Relaxed structures from a DFT study of Cl substituting for Al at the coincidence interface of Al3Sc(111) with two sheets of graphene

They can include metastable forms and reference structures, such as a clean host or a free molecule. Learned potentials proposed many of the starting structures, and made any amorphous part.

A periodic cell (Al80ClSc27), relaxed in r2SCAN+rVV10:
108
Lattice="12.2402 0 0 0 12.2402 0 0 0 12.2402" pbc="T T T"
Sc 0.003 0.038 0.039
Al 6.109 2.042 0.009
Sc 0 4.044 0.045
Al 6.123 6.125 0
Sc 0.001 8.164 0.012
Sc 8.16 8.164 0.003
Al 6.12 10.199 0
Al 6.108 0.008 2.042
Al 4.054 2.043 2.044
Al 8.137 2.041 2.042
Al 6.11 4.074 2.044
Al 10.127 4.127 2.042
Al 2.155 4.206 2.041
Al 4.107 6.146 2.043
Al 8.162 6.127 2.044
Al 12.232 6.102 2.043
Al 2.047 8.16 2.043
Al 6.126 8.164 2.044
Al 10.196 8.163 2.043
Al 4.099 10.18 2.043
Al 8.162 10.202 2.043
Al 12.235 10.23 2.043
Al 2.146 12.123 2.041
Al 10.135 12.216 2.042
Cl 0.368 2.106 2.096
Sc 0.002 0.044 4.045
Sc 12.238 4.042 4.043
Al 6.109 2.042 4.074
Al 10.125 2.042 4.129
Sc 4.087 4.091 4.094
Sc 8.139 4.087 4.088
Al 2.039 6.128 4.102
Al 6.124 6.126 4.087
Al 10.198 6.121 4.09
Sc 0 8.165 4.074
Sc 4.087 8.161 4.093
Sc 8.161 8.165 4.084
Al 2.042 10.194 4.099
Al 6.122 10.199 4.087
Al 10.2 10.211 4.09
Sc 4.083 12.233 4.093
Sc 8.137 12.238 4.088
Al 2.154 2.04 4.209
Al 6.122 -0.001 6.126
Al 4.107 2.041 6.147
Al 8.16 2.042 6.128
Al 12.235 2.042 6.102
Al 2.039 4.1 6.129
Al 6.124 4.086 6.128
Al 10.197 4.089 6.12
Al 4.081 6.128 6.13
Al 8.165 6.125 6.126
Al 12.238 6.119 6.119
Al 2.037 8.164 6.126
Al 6.126 8.163 6.128
Al 10.205 8.163 6.122
Al 4.08 10.197 6.129
Al 8.165 10.201 6.126
Al 12.238 10.206 6.121
Al 2.041 12.223 6.132
Al 10.199 12.235 6.121
Sc 0.001 0.011 8.164
Sc 8.159 0.002 8.165
Al 2.047 2.042 8.161
Al 6.127 2.043 8.165
Al 10.196 2.042 8.162
Sc 0 4.074 8.165
Sc 4.089 4.092 8.162
Sc 8.161 4.084 8.165
Al 2.036 6.125 8.164
Al 6.127 6.127 8.163
Al 10.206 6.121 8.163
Sc 4.08 8.161 8.162
Sc 8.17 8.163 8.163
Sc 12.238 8.162 8.163
Al 2.036 10.199 8.164
Al 6.125 10.198 8.163
Al 10.206 10.204 8.164
Sc 4.089 12.233 8.163
Al 4.102 2.042 10.18
Al 8.163 2.042 10.203
Al 12.238 2.042 10.23
Al 2.041 4.099 10.195
Al 6.123 4.086 10.199
Al 10.2 4.09 10.211
Al 4.082 6.128 10.197
Al 8.167 6.124 10.201
Al 12.239 6.119 10.206
Al 2.037 8.163 10.2
Al 6.124 8.162 10.198
Al 10.206 8.162 10.204
Al 4.082 10.196 10.197
Al 8.164 10.201 10.2
Al 12.238 10.204 10.206
Al 2.043 12.224 10.194
Al 6.121 12.239 10.199
Al 10.2 12.235 10.21
Al 2.148 2.04 12.119
Al 10.134 2.041 12.216
Sc 4.085 4.092 12.234
Sc 8.139 4.087 12.239
Al 2.04 6.129 12.224
Al 10.199 6.121 12.236
Sc 4.088 8.16 12.234
Al 2.043 10.193 12.225
Al 10.2 10.209 12.236
Sc 4.084 12.232 12.233
Sc 8.136 12.238 12.238

A periodic cell (Al53C64ClSc18), relaxed in r2SCAN+rVV10 with the first 44 atoms held:
136
Lattice="8.6554 4.9972 0 -8.6554 4.9972 0 0 0 22.6063" pbc="T T T"
C -0.731 1.244 16.466
C 2.155 1.244 16.472
C -2.894 2.493 16.453
C -0.009 2.493 16.47
C 1.433 2.492 16.475
C 4.319 2.493 16.47
C -5.058 3.741 16.466
C -2.172 3.741 16.467
C -0.73 3.742 16.472
C 2.155 3.742 16.477
C 3.598 3.743 16.466
C 6.482 3.743 16.467
C -7.221 4.992 16.475
C -4.337 4.991 16.477
C -2.893 4.991 16.479
C -0.01 4.992 16.477
C 1.433 4.992 16.479
C 4.319 4.992 16.453
C 5.761 4.992 16.453
C 8.646 4.992 16.477
C -5.058 6.242 16.475
C -2.172 6.242 16.477
C -0.73 6.241 16.475
C 2.155 6.242 16.467
C 3.598 6.241 16.453
C 6.482 6.241 16.453
C -2.894 7.49 16.472
C -0.008 7.489 16.477
C 1.434 7.49 16.472
C 4.319 7.49 16.453
C -0.73 8.739 16.479
C 2.155 8.739 16.47
Al -2.2 2.061 20.087
Al 0.738 2.064 20.078
Al -6.503 4.604 20.078
Al -0.728 4.604 20.079
Al 5.04 4.607 20.087
Al -5.081 7.057 20.078
Al -2.149 7.057 20.079
Al 0.686 7.061 20.079
Al 3.625 7.058 20.087
Sc -3.615 4.575 20.22
Sc 2.155 4.575 20.22
Sc 7.925 4.575 20.22
Al -0.737 1.265 2.291
Sc 2.145 1.26 2.284
Al -5.066 3.754 2.286
Al -2.18 3.756 2.289
Al 0.708 3.759 2.289
Al 3.589 3.758 2.286
Al 6.479 3.76 2.281
Al 2.149 6.249 2.283
Al -3.619 6.254 2.285
Sc -0.736 6.253 2.274
Sc 5.036 6.254 2.29
Al 0.7 8.756 2.276
Al 3.594 2.098 4.637
Al -6.517 4.592 4.622
Sc -3.64 4.591 4.636
Al -0.738 4.583 4.629
Sc 2.156 4.594 4.648
Sc 7.915 4.603 4.634
Al -2.174 7.086 4.636
Al 0.695 7.088 4.621
Al -2.183 2.102 4.655
Al 0.705 2.097 4.653
Al 5.039 4.591 4.651
Al 3.602 7.082 4.653
Al -2.179 5.432 6.936
Sc 2.113 7.913 6.931
Al 0.676 0.419 7.013
Sc -0.738 2.942 7.028
Al 2.185 2.955 7.014
Al -5.086 5.409 6.998
Al 0.711 5.414 7.007
Al 6.477 5.445 7.046
Sc -3.591 7.909 6.994
Al -0.73 7.989 6.998
Al -3.64 2.983 7.056
Al 3.574 5.421 7.068
Sc 2.13 1.289 9.321
Sc -0.746 6.275 9.266
Al -0.699 1.161 9.388
Al -5.264 3.782 9.44
Al 0.897 3.828 9.361
Al -3.76 6.289 9.389
Sc 5.051 6.353 9.39
Al 3.623 3.817 9.527
Al 6.494 3.82 9.457
Al 2.163 6.277 9.483
Al 0.648 8.783 9.473
Cl -2.308 4.797 10.43
C -2.084 1.266 13.164
C 0.799 1.265 13.156
C -4.25 2.517 13.173
C -1.364 2.516 13.199
C 0.079 2.515 13.181
C 2.964 2.516 13.161
C -6.413 3.764 13.17
C -3.527 3.764 13.221
C 0.8 3.764 13.188
C 2.242 3.765 13.168
C 5.128 3.764 13.169
C -8.577 5.013 13.163
C -5.69 5.012 13.169
C -4.248 5.013 13.207
C 0.077 5.014 13.221
C 2.963 5.013 13.164
C 4.405 5.013 13.154
C 7.292 5.013 13.162
C -6.412 6.263 13.154
C -3.527 6.263 13.215
C -2.085 6.263 13.244
C 0.799 6.263 13.193
C 2.242 6.263 13.171
C 5.128 6.263 13.153
C -4.248 7.512 13.178
C -1.364 7.511 13.203
C 0.078 7.512 13.189
C 2.962 7.513 13.169
C -2.085 8.761 13.175
C 0.8 8.761 13.169
C -2.084 3.763 13.251
C -1.363 5.013 13.265
Al 0.732 0.433 22.506
Al -3.617 2.887 22.51
Al 2.152 2.888 22.508
Al -5.085 5.428 22.508
Al -2.152 5.428 22.506
Al 0.691 5.427 22.507
Al 3.618 5.429 22.509
Al 6.46 5.429 22.51
Al -0.732 7.885 22.505
Sc -0.731 2.918 22.57
Sc 5.038 2.915 22.565
Sc 2.153 7.914 22.563

A periodic cell (Al53C64ClSc18), relaxed in r2SCAN+rVV10 with the first 44 atoms held:
136
Lattice="8.6554 4.9972 0 -8.6554 4.9972 0 0 0 22.6063" pbc="T T T"
C -0.731 1.244 16.466
C 2.155 1.244 16.472
C -2.894 2.493 16.453
C -0.009 2.493 16.47
C 1.433 2.492 16.475
C 4.319 2.493 16.47
C -5.058 3.741 16.466
C -2.172 3.741 16.467
C -0.73 3.742 16.472
C 2.155 3.742 16.477
C 3.598 3.743 16.466
C 6.482 3.743 16.467
C -7.221 4.992 16.475
C -4.337 4.991 16.477
C -2.893 4.991 16.479
C -0.01 4.992 16.477
C 1.433 4.992 16.479
C 4.319 4.992 16.453
C 5.761 4.992 16.453
C 8.646 4.992 16.477
C -5.058 6.242 16.475
C -2.172 6.242 16.477
C -0.73 6.241 16.475
C 2.155 6.242 16.467
C 3.598 6.241 16.453
C 6.482 6.241 16.453
C -2.894 7.49 16.472
C -0.008 7.489 16.477
C 1.434 7.49 16.472
C 4.319 7.49 16.453
C -0.73 8.739 16.479
C 2.155 8.739 16.47
Al -2.2 2.061 20.087
Al 0.738 2.064 20.078
Al -6.503 4.604 20.078
Al -0.728 4.604 20.079
Al 5.04 4.607 20.087
Al -5.081 7.057 20.078
Al -2.149 7.057 20.079
Al 0.686 7.061 20.079
Al 3.625 7.058 20.087
Sc -3.615 4.575 20.22
Sc 2.155 4.575 20.22
Sc 7.925 4.575 20.22
Al -0.733 1.25 2.287
Sc 2.152 1.252 2.289
Al -5.064 3.749 2.286
Al 0.714 3.749 2.281
Al 3.597 3.747 2.292
Al 6.481 3.75 2.29
Al -2.177 3.752 2.285
Al -3.619 6.247 2.289
Sc -0.734 6.247 2.276
Al 2.152 6.242 2.278
Sc 5.04 6.243 2.288
Al 0.703 8.75 2.282
Al -2.172 2.089 4.639
Sc -3.629 4.573 4.636
Al -0.735 4.591 4.637
Sc 2.156 4.578 4.636
Sc 7.923 4.593 4.65
Al -2.185 7.088 4.629
Al 0.701 7.076 4.624
Al 3.589 7.075 4.626
Al 0.712 2.091 4.653
Al 3.599 2.081 4.655
Al -6.51 4.596 4.653
Al 5.037 4.581 4.652
Al -2.174 5.42 6.936
Sc 2.119 7.9 6.936
Al -3.648 2.927 7.004
Al 2.164 2.92 7.048
Sc 5.043 2.918 7.031
Sc -0.736 2.962 6.994
Al 0.758 5.4 7
Al 3.564 5.406 7.019
Al 6.513 5.446 7.018
Al -0.747 7.94 7.014
Al 0.691 0.415 7.071
Al -5.036 5.385 7.052
Sc 5.04 6.239 9.323
Sc -0.734 6.251 9.273
Al -5.154 3.582 9.446
Al -2.232 3.634 9.394
Al 3.516 3.853 9.396
Al 6.625 3.902 9.364
Sc -6.423 6.235 9.391
Al -0.677 1.27 9.54
Al 0.762 3.747 9.456
Al 2.138 6.205 9.479
Al 0.722 8.769 9.486
Cl -2.801 5.644 10.427
C 0.082 0.057 13.168
C -2.081 1.307 13.16
C 0.802 1.306 13.158
C 2.245 1.307 13.16
C -4.246 2.558 13.168
C -1.36 2.557 13.177
C 0.082 2.556 13.171
C 2.968 2.557 13.169
C 4.411 2.555 13.204
C -6.41 3.804 13.174
C -3.524 3.806 13.206
C -2.082 3.806 13.213
C 0.803 3.805 13.176
C 2.245 3.806 13.166
C 5.132 3.805 13.181
C 6.573 3.805 13.189
C -5.687 5.053 13.179
C -4.246 5.055 13.226
C -1.36 5.055 13.242
C 0.081 5.055 13.203
C 2.966 5.054 13.163
C 4.409 5.054 13.156
C 7.295 5.054 13.168
C 0.803 6.304 13.189
C 2.245 6.304 13.17
C 5.131 6.304 13.151
C -1.361 7.552 13.22
C 0.081 7.553 13.195
C 2.966 7.553 13.171
C 0.803 8.801 13.174
C -3.525 6.305 13.256
C -2.082 6.305 13.266
Al 0.733 0.43 22.507
Al -3.618 2.883 22.51
Al 2.154 2.884 22.51
Al -5.082 5.427 22.507
Al -2.153 5.426 22.506
Al 0.69 5.426 22.505
Al 3.62 5.425 22.508
Al 6.461 5.426 22.508
Al -0.732 7.885 22.508
Sc -0.731 2.916 22.567
Sc 5.04 2.913 22.57
Sc 2.153 7.912 22.564

A periodic cell (Al53C64ClSc18), relaxed in r2SCAN+rVV10 with the first 44 atoms held:
136
Lattice="8.6554 4.9972 0 -8.6554 4.9972 0 0 0 22.6063" pbc="T T T"
C -0.731 1.244 16.466
C 2.155 1.244 16.472
C -2.894 2.493 16.453
C -0.009 2.493 16.47
C 1.433 2.492 16.475
C 4.319 2.493 16.47
C -5.058 3.741 16.466
C -2.172 3.741 16.467
C -0.73 3.742 16.472
C 2.155 3.742 16.477
C 3.598 3.743 16.466
C 6.482 3.743 16.467
C -7.221 4.992 16.475
C -4.337 4.991 16.477
C -2.893 4.991 16.479
C -0.01 4.992 16.477
C 1.433 4.992 16.479
C 4.319 4.992 16.453
C 5.761 4.992 16.453
C 8.646 4.992 16.477
C -5.058 6.242 16.475
C -2.172 6.242 16.477
C -0.73 6.241 16.475
C 2.155 6.242 16.467
C 3.598 6.241 16.453
C 6.482 6.241 16.453
C -2.894 7.49 16.472
C -0.008 7.489 16.477
C 1.434 7.49 16.472
C 4.319 7.49 16.453
C -0.73 8.739 16.479
C 2.155 8.739 16.47
Al -2.2 2.061 20.087
Al 0.738 2.064 20.078
Al -6.503 4.604 20.078
Al -0.728 4.604 20.079
Al 5.04 4.607 20.087
Al -5.081 7.057 20.078
Al -2.149 7.057 20.079
Al 0.686 7.061 20.079
Al 3.625 7.058 20.087
Sc -3.615 4.575 20.22
Sc 2.155 4.575 20.22
Sc 7.925 4.575 20.22
Al -0.734 1.253 2.289
Sc 2.151 1.253 2.275
Al -2.173 3.75 2.292
Al -5.057 3.752 2.281
Al 0.711 3.753 2.289
Al 3.588 3.756 2.282
Al 6.476 3.752 2.285
Al -3.619 6.244 2.277
Sc -0.731 6.246 2.287
Al 2.151 6.25 2.287
Sc 5.036 6.252 2.29
Al 0.708 8.752 2.285
Al 0.698 2.095 4.628
Al 3.585 2.083 4.623
Al -6.507 4.595 4.636
Sc -3.616 4.582 4.636
Sc 2.152 4.596 4.65
Sc 7.91 4.577 4.634
Al -2.183 7.079 4.625
Al 0.712 7.09 4.639
Al -2.172 2.085 4.656
Al -0.734 4.585 4.652
Al 5.03 4.601 4.652
Al 3.596 7.093 4.654
Al 0.711 0.428 6.934
Sc 5.003 2.907 6.935
Al -3.608 2.925 7.048
Sc -0.729 2.924 7.032
Al 2.137 2.948 7.014
Al -5.013 5.405 7.001
Al -2.208 5.409 7.019
Al 6.502 5.39 7.049
Al 0.741 5.451 7.019
Al -0.764 7.929 7.003
Sc 2.147 7.965 6.995
Al 3.575 5.418 7.071
Sc 2.15 1.262 9.271
Sc -0.733 6.248 9.321
Al -2.252 3.859 9.404
Al 0.852 3.911 9.368
Sc 5.116 6.243 9.39
Al -2.272 8.59 9.447
Al 0.642 8.649 9.395
Al -5.011 3.755 9.451
Al 3.604 3.778 9.478
Al -3.633 6.212 9.478
Al 2.207 6.275 9.546
Cl 0.061 0.692 10.399
C -4.27 2.57 13.147
C 5.108 6.316 13.144
C -2.104 1.318 13.177
C 2.221 1.32 13.205
C -1.383 2.568 13.179
C 0.06 2.568 13.21
C 2.944 2.569 13.177
C 4.386 2.569 13.168
C -6.434 3.818 13.188
C -3.548 3.818 13.154
C -2.105 3.818 13.161
C 0.78 3.817 13.18
C 2.222 3.818 13.175
C 5.108 3.817 13.169
C 6.55 3.818 13.195
C -5.712 5.067 13.181
C -4.269 5.067 13.163
C -1.384 5.067 13.167
C 0.059 5.067 13.171
C 2.943 5.067 13.161
C 4.385 5.066 13.155
C 7.272 5.066 13.224
C -3.548 6.316 13.167
C -2.105 6.317 13.173
C 0.78 6.317 13.177
C 2.222 6.317 13.166
C -1.384 7.565 13.193
C 0.058 7.566 13.198
C 2.943 7.566 13.163
C 0.779 8.816 13.223
C 0.059 0.069 13.265
C 0.78 1.319 13.252
Al 0.732 0.431 22.506
Al -3.617 2.887 22.512
Al 2.153 2.889 22.507
Al -5.081 5.427 22.505
Al -2.151 5.427 22.507
Al 0.69 5.428 22.507
Al 3.617 5.428 22.508
Al 6.459 5.428 22.508
Al -0.733 7.882 22.509
Sc -0.73 2.916 22.57
Sc 5.038 2.916 22.564
Sc 2.153 7.915 22.567

A periodic cell (Al53C64ClSc18), relaxed in r2SCAN+rVV10 with the first 44 atoms held:
136
Lattice="8.6554 4.9972 0 -8.6554 4.9972 0 0 0 22.6063" pbc="T T T"
C -0.731 1.244 16.466
C 2.155 1.244 16.472
C -2.894 2.493 16.453
C -0.009 2.493 16.47
C 1.433 2.492 16.475
C 4.319 2.493 16.47
C -5.058 3.741 16.466
C -2.172 3.741 16.467
C -0.73 3.742 16.472
C 2.155 3.742 16.477
C 3.598 3.743 16.466
C 6.482 3.743 16.467
C -7.221 4.992 16.475
C -4.337 4.991 16.477
C -2.893 4.991 16.479
C -0.01 4.992 16.477
C 1.433 4.992 16.479
C 4.319 4.992 16.453
C 5.761 4.992 16.453
C 8.646 4.992 16.477
C -5.058 6.242 16.475
C -2.172 6.242 16.477
C -0.73 6.241 16.475
C 2.155 6.242 16.467
C 3.598 6.241 16.453
C 6.482 6.241 16.453
C -2.894 7.49 16.472
C -0.008 7.489 16.477
C 1.434 7.49 16.472
C 4.319 7.49 16.453
C -0.73 8.739 16.479
C 2.155 8.739 16.47
Al -2.2 2.061 20.087
Al 0.738 2.064 20.078
Al -6.503 4.604 20.078
Al -0.728 4.604 20.079
Al 5.04 4.607 20.087
Al -5.081 7.057 20.078
Al -2.149 7.057 20.079
Al 0.686 7.061 20.079
Al 3.625 7.058 20.087
Sc -3.615 4.575 20.22
Sc 2.155 4.575 20.22
Sc 7.925 4.575 20.22
Al -0.728 1.266 2.306
Sc 2.151 1.252 2.306
Al -5.071 3.741 2.308
Al -2.176 3.747 2.301
Al 0.722 3.759 2.311
Al 3.58 3.759 2.318
Al 6.473 3.756 2.294
Al 2.152 6.235 2.309
Al -3.626 6.253 2.292
Sc -0.743 6.255 2.277
Sc 5.037 6.251 2.306
Al 0.713 8.75 2.299
Sc -3.63 4.563 4.647
Al -0.775 4.579 4.598
Al 5.055 4.574 4.649
Sc 7.938 4.608 4.647
Al -5.042 7.077 4.648
Al -2.176 7.084 4.632
Al 0.695 7.123 4.596
Al -2.162 2.084 4.685
Al 0.73 2.103 4.685
Al -6.494 4.576 4.688
Al 3.592 7.059 4.686
Sc 2.126 4.601 4.779
Sc -0.603 3.025 7.03
Al -2.256 5.387 7
Sc 2.126 7.756 7.028
Sc -3.567 7.889 6.982
Al -0.741 8.006 6.998
Al 2.304 2.721 7.077
Al -3.569 2.92 7.074
Al -5 5.311 7.079
Al -7.918 5.378 7.072
Al 3.85 5.389 7.077
Al 6.606 5.423 7.08
Cl 1.064 5.221 7.305
Sc -0.555 6.154 9.128
Sc -6.423 6.181 9.397
Sc 5.144 6.225 9.397
Al -0.641 1.183 9.517
Al -4.948 3.716 9.516
Al 3.681 3.707 9.526
Al -2.1 3.761 9.456
Al -3.52 6.169 9.48
Al -2.051 8.713 9.485
Al 0.745 8.687 9.454
Al 0.815 3.604 9.824
Al 2.338 6.242 9.82
C -2.134 1.303 13.137
C 0.75 1.302 13.144
C 2.193 1.303 13.135
C -4.299 2.554 13.141
C -1.413 2.553 13.147
C 2.916 2.553 13.142
C 4.357 2.552 13.147
C -6.463 3.801 13.15
C -3.577 3.802 13.146
C 5.079 3.801 13.146
C 6.521 3.801 13.15
C -5.74 5.05 13.139
C 4.357 5.05 13.14
C -4.298 5.051 13.146
C 2.915 5.05 13.149
C 7.243 5.05 13.146
C -3.577 6.3 13.149
C 5.078 6.3 13.13
C 2.914 7.55 13.149
C 0.029 0.053 13.15
C 0.028 2.552 13.15
C -2.135 3.802 13.151
C 0.75 3.802 13.151
C 2.193 3.802 13.15
C -1.414 5.051 13.158
C 0.027 5.052 13.16
C -2.135 6.3 13.157
C 0.749 6.301 13.16
C 2.192 6.301 13.151
C -1.413 7.549 13.157
C 0.028 7.55 13.161
C 0.75 8.798 13.154
Al 0.738 0.436 22.508
Al -3.62 2.88 22.512
Al 2.152 2.893 22.522
Al -5.081 5.426 22.518
Al -2.153 5.428 22.51
Al 0.692 5.425 22.517
Al 3.613 5.426 22.521
Al 6.46 5.427 22.518
Al -0.732 7.885 22.511
Sc -0.731 2.915 22.577
Sc 5.035 2.917 22.571
Sc 2.154 7.912 22.576

A periodic cell (Al53C64ClSc18), relaxed in r2SCAN+rVV10 with the first 44 atoms held:
136
Lattice="8.6554 4.9972 0 -8.6554 4.9972 0 0 0 22.6063" pbc="T T T"
C -0.731 1.244 16.466
C 2.155 1.244 16.472
C -2.894 2.493 16.453
C -0.009 2.493 16.47
C 1.433 2.492 16.475
C 4.319 2.493 16.47
C -5.058 3.741 16.466
C -2.172 3.741 16.467
C -0.73 3.742 16.472
C 2.155 3.742 16.477
C 3.598 3.743 16.466
C 6.482 3.743 16.467
C -7.221 4.992 16.475
C -4.337 4.991 16.477
C -2.893 4.991 16.479
C -0.01 4.992 16.477
C 1.433 4.992 16.479
C 4.319 4.992 16.453
C 5.761 4.992 16.453
C 8.646 4.992 16.477
C -5.058 6.242 16.475
C -2.172 6.242 16.477
C -0.73 6.241 16.475
C 2.155 6.242 16.467
C 3.598 6.241 16.453
C 6.482 6.241 16.453
C -2.894 7.49 16.472
C -0.008 7.489 16.477
C 1.434 7.49 16.472
C 4.319 7.49 16.453
C -0.73 8.739 16.479
C 2.155 8.739 16.47
Al -2.2 2.061 20.087
Al 0.738 2.064 20.078
Al -6.503 4.604 20.078
Al -0.728 4.604 20.079
Al 5.04 4.607 20.087
Al -5.081 7.057 20.078
Al -2.149 7.057 20.079
Al 0.686 7.061 20.079
Al 3.625 7.058 20.087
Sc -3.615 4.575 20.22
Sc 2.155 4.575 20.22
Sc 7.925 4.575 20.22
Al -0.733 1.255 2.3
Sc 2.148 1.251 2.307
Al 0.692 3.748 2.308
Al 3.587 3.742 2.295
Al 6.477 3.742 2.296
Al -5.052 3.757 2.31
Al -2.195 3.758 2.309
Al -3.622 6.234 2.316
Sc -0.736 6.248 2.307
Sc 5.034 6.236 2.278
Al 2.144 6.252 2.299
Al 0.717 8.746 2.306
Al -2.15 2.058 4.592
Sc 2.12 4.587 4.647
Al 5.032 4.587 4.638
Sc 7.941 4.587 4.646
Al 3.558 7.054 4.591
Al 0.7 2.099 4.686
Al 3.591 2.107 4.65
Al -6.488 4.595 4.686
Al -0.763 4.594 4.688
Al -2.184 7.104 4.65
Al 0.707 7.097 4.689
Sc -3.626 4.557 4.776
Sc -0.888 2.981 7.029
Sc 5.03 2.977 6.987
Al 3.513 5.361 7.005
Al 6.545 5.359 7.008
Sc 2.291 7.974 7.024
Al 0.678 0.463 7.074
Al 2.083 3.024 7.079
Al 0.725 5.462 7.074
Al -5.161 5.645 7.083
Al -2.09 5.644 7.079
Al -0.68 8.021 7.079
Cl -3.632 3.298 7.298
Sc 5.026 6.451 9.134
Al -0.787 1.321 9.447
Sc 2.117 1.363 9.4
Al 2.184 6.319 9.45
Sc -0.721 6.357 9.399
Al 0.723 3.87 9.521
Al 3.559 3.88 9.483
Al 6.495 3.879 9.487
Al -3.626 6.348 9.535
Al 0.673 8.868 9.513
Al -5.15 3.913 9.799
Al -2.109 3.913 9.822
C 0.167 0.197 13.142
C -1.996 1.447 13.131
C 0.888 1.447 13.132
C 2.332 1.448 13.129
C -4.16 2.696 13.142
C -1.274 2.696 13.137
C 0.168 2.697 13.138
C 3.054 2.697 13.134
C 4.495 2.697 13.139
C -3.439 3.946 13.148
C -1.996 3.946 13.143
C 0.89 3.946 13.146
C 2.331 3.946 13.142
C 5.217 3.946 13.136
C 6.659 3.946 13.142
C -5.602 5.194 13.143
C 3.053 5.195 13.141
C 4.495 5.195 13.132
C 7.381 5.194 13.138
C -3.438 6.445 13.146
C 2.331 6.444 13.15
C 5.217 6.444 13.129
C 3.053 7.693 13.148
C -6.325 3.945 13.152
C -4.16 5.195 13.15
C -1.273 5.196 13.155
C 0.168 5.196 13.157
C -1.996 6.445 13.154
C 0.889 6.444 13.157
C -1.274 7.694 13.152
C 0.168 7.694 13.157
C 0.889 8.943 13.152
Al 0.739 0.433 22.508
Al -3.619 2.891 22.521
Al 2.151 2.888 22.52
Al -5.078 5.425 22.522
Al -2.16 5.425 22.522
Al 0.68 5.429 22.508
Al 3.614 5.426 22.509
Al 6.459 5.425 22.51
Al -0.734 7.885 22.521
Sc -0.734 2.917 22.576
Sc 5.036 2.913 22.573
Sc 2.151 7.914 22.576

A periodic cell (Al53C64ClSc18), relaxed in r2SCAN+rVV10 with the first 44 atoms held:
136
Lattice="8.6554 4.9972 0 -8.6554 4.9972 0 0 0 22.6063" pbc="T T T"
C -0.731 1.244 16.466
C 2.155 1.244 16.472
C -2.894 2.493 16.453
C -0.009 2.493 16.47
C 1.433 2.492 16.475
C 4.319 2.493 16.47
C -5.058 3.741 16.466
C -2.172 3.741 16.467
C -0.73 3.742 16.472
C 2.155 3.742 16.477
C 3.598 3.743 16.466
C 6.482 3.743 16.467
C -7.221 4.992 16.475
C -4.337 4.991 16.477
C -2.893 4.991 16.479
C -0.01 4.992 16.477
C 1.433 4.992 16.479
C 4.319 4.992 16.453
C 5.761 4.992 16.453
C 8.646 4.992 16.477
C -5.058 6.242 16.475
C -2.172 6.242 16.477
C -0.73 6.241 16.475
C 2.155 6.242 16.467
C 3.598 6.241 16.453
C 6.482 6.241 16.453
C -2.894 7.49 16.472
C -0.008 7.489 16.477
C 1.434 7.49 16.472
C 4.319 7.49 16.453
C -0.73 8.739 16.479
C 2.155 8.739 16.47
Al -2.2 2.061 20.087
Al 0.738 2.064 20.078
Al -6.503 4.604 20.078
Al -0.728 4.604 20.079
Al 5.04 4.607 20.087
Al -5.081 7.057 20.078
Al -2.149 7.057 20.079
Al 0.686 7.061 20.079
Al 3.625 7.058 20.087
Sc -3.615 4.575 20.22
Sc 2.155 4.575 20.22
Sc 7.925 4.575 20.22
Al -0.746 1.255 2.292
Sc 2.136 1.256 2.277
Al 6.465 3.74 2.307
Al -5.053 3.757 2.311
Al -2.195 3.758 2.318
Al 0.698 3.755 2.293
Al 3.593 3.751 2.3
Al -3.623 6.233 2.309
Sc -0.739 6.249 2.306
Sc 5.031 6.248 2.307
Al 2.152 6.262 2.307
Al 0.703 8.743 2.301
Al -2.164 2.078 4.649
Al 0.702 2.085 4.632
Al 3.573 2.123 4.596
Al -6.552 4.577 4.598
Al -0.723 4.571 4.65
Sc 2.161 4.606 4.647
Sc -0.752 9.558 4.647
Al 5.04 4.574 4.688
Al -2.185 7.057 4.686
Al 0.716 7.079 4.685
Al 3.608 7.098 4.686
Sc -3.651 4.599 4.779
Al 0.621 0.387 6.998
Sc -0.691 2.889 6.984
Al 2.135 3.006 6.998
Sc -3.653 7.754 7.027
Sc 2.272 8.017 7.027
Al -3.476 2.72 7.08
Al 6.531 5.308 7.08
Al -1.93 5.386 7.078
Al 0.827 5.419 7.082
Al 3.613 5.374 7.072
Al -0.693 7.914 7.074
Cl -4.715 5.219 7.304
Sc -6.336 6.149 9.125
Al 3.619 3.682 9.449
Sc -0.637 6.221 9.399
Sc 5.107 6.176 9.397
Al -0.645 1.166 9.475
Al -2.1 3.705 9.538
Al 0.823 3.711 9.49
Al 2.234 6.174 9.524
Al -2.073 8.711 9.522
Al 0.776 8.755 9.453
Al -4.97 3.593 9.807
Al -3.446 6.244 9.822
C 0.08 0.185 13.146
C -2.082 1.435 13.135
C 0.802 1.434 13.136
C 2.244 1.435 13.134
C -4.248 2.685 13.142
C -1.361 2.684 13.14
C 0.081 2.684 13.137
C 2.966 2.685 13.135
C 4.408 2.685 13.144
C -2.083 3.933 13.149
C 0.803 3.933 13.141
C 2.244 3.934 13.139
C 5.13 3.933 13.143
C -5.69 5.183 13.146
C 2.965 5.182 13.14
C 4.408 5.182 13.133
C 7.294 5.182 13.145
C -3.525 6.432 13.15
C 2.244 6.432 13.149
C 5.13 6.431 13.128
C 2.965 7.681 13.149
C -6.412 3.934 13.151
C -3.525 3.933 13.152
C 6.572 3.933 13.152
C -4.248 5.182 13.153
C -1.361 5.183 13.157
C 0.081 5.183 13.152
C -2.082 6.432 13.162
C 0.802 6.432 13.155
C -1.361 7.681 13.163
C 0.08 7.682 13.161
C 0.801 8.931 13.153
Al 0.729 0.43 22.509
Al -3.621 2.892 22.523
Al 2.151 2.887 22.511
Al -5.081 5.423 22.517
Al -2.16 5.425 22.521
Al 0.687 5.426 22.517
Al 3.62 5.432 22.509
Al 6.457 5.425 22.519
Al -0.738 7.876 22.511
Sc -0.738 2.917 22.571
Sc 5.037 2.913 22.576
Sc 2.151 7.911 22.577
